Relaxed surfaces of HgAsSbSi2Ge5 (C2)

Miller indices refer to the conventional cell with roughly a = 5.6 Å, b = 35.3 Å, c = 5.6 Å, beta = 90.3°. A slab's termination, or an adsorbate's site, needn't be the most stable one. Unless it was free, the lattice is the bulk crystal's, which may come from another functional.

A (010) slab (2 As, 10 Ge, 2 Hg, 2 Sb and 4 Si atoms), relaxed in r2SCAN with the first 9 atoms held:
20
Lattice="5.4965 0 0 0.0613 5.5016 0 0 0 29.6766" pbc="T T F"
Ge 2.748 0 12.628
Ge 0.031 2.751 12.584
Ge 1.435 1.45 14.066
Ge 4.122 4.051 14.066
Ge 0 0 15.437
Ge 2.779 2.751 15.592
Si 4.131 1.318 16.91
Si 1.427 4.184 16.91
Ge 0.031 2.751 18.19
Hg 0 0 7.386
Hg 2.779 2.751 7.765
Sb 4.453 1.035 10.894
Sb 1.104 4.467 10.894
Ge 2.748 0 18.391
Ge 1.318 1.465 19.754
Ge 4.24 4.037 19.754
Si 0 0 21.132
Si 2.779 2.751 21.152
As 3.684 0.919 22.536
As 1.874 4.582 22.536
